Relaxed surfaces of PbZrF6 (Cmme)

Miller indices refer to the conventional cell with roughly a = 7.5 Å, b = 11.1 Å, c = 5.3 Å. A slab's termination, or an adsorbate's site, needn't be the most stable one. Unless it was free, the lattice is the bulk crystal's, which may come from another functional.

A (110) slab (24 F, 4 Pb and 4 Zr atoms), relaxed in r2SCAN:
32
Lattice="5.3331 0 0 0 6.7604 0 0 0 26.7811" pbc="T T F"
F 4.669 2.541 7.526
F 4.09 6.703 7.585
F 1.32 6.486 8.198
Pb 2.852 4.824 8.658
Zr 5.252 1.142 8.762
F 1.52 2.38 8.945
F 4.232 6.276 9.985
F 4.124 2.224 10.053
F 1.185 4.81 10.476
F 0.851 0.635 10.724
F 3.776 4.443 11.543
Pb 2.505 2.364 11.807
Zr 5.313 5.746 11.867
F 4.105 0.534 12.416
F 0.74 3.938 12.832
F 1.523 6.479 12.958
F 3.81 2.835 13.823
F 4.593 5.376 13.95
F 1.228 2.019 14.365
Zr 0.02 3.567 14.914
Pb 2.828 0.189 14.974
F 1.557 4.87 15.238
F 4.482 1.918 16.057
F 4.148 4.503 16.305
F 1.209 0.329 16.728
F 1.101 3.037 16.797
F 3.814 0.173 17.836
Zr 0.081 1.411 18.019
Pb 2.482 4.49 18.123
F 4.013 2.828 18.583
F 1.243 2.61 19.196
F 0.664 0.012 19.255

A (110) slab with CO added as an adsorbate (1 C, 24 F, 1 O, 4 Pb and 4 Zr atoms), relaxed in r2SCAN with the first 22 atoms held:
34
Lattice="5.3331 0 0 0 6.7604 0 0 0 26.7811" pbc="T T F"
F 4.669 2.541 6.276
F 4.09 6.703 6.335
F 1.32 6.486 6.948
Pb 2.852 4.824 7.408
Zr 5.252 1.142 7.512
F 1.52 2.38 7.695
F 4.232 6.276 8.735
F 4.124 2.224 8.803
F 1.185 4.81 9.226
F 0.851 0.635 9.474
F 3.776 4.443 10.293
Pb 2.505 2.364 10.557
Zr 5.313 5.746 10.617
F 4.105 0.534 11.166
F 0.74 3.938 11.582
F 1.523 6.479 11.708
F 3.81 2.835 12.573
F 4.593 5.376 12.7
F 1.228 2.019 13.115
Pb 2.828 0.189 13.724
Zr 0.02 3.567 13.664
F 1.557 4.87 13.988
F 4.485 1.899 14.793
F 4.167 4.504 15.059
F 1.252 0.343 15.548
F 1.093 3.026 15.544
F 3.884 0.125 16.594
Zr 0.074 1.473 16.774
Pb 2.488 4.591 16.866
F 3.873 2.762 17.274
F 1.077 2.784 17.982
F 0.684 0.157 18.096
C 4.119 4.941 19.38
O 4.792 4.917 20.278
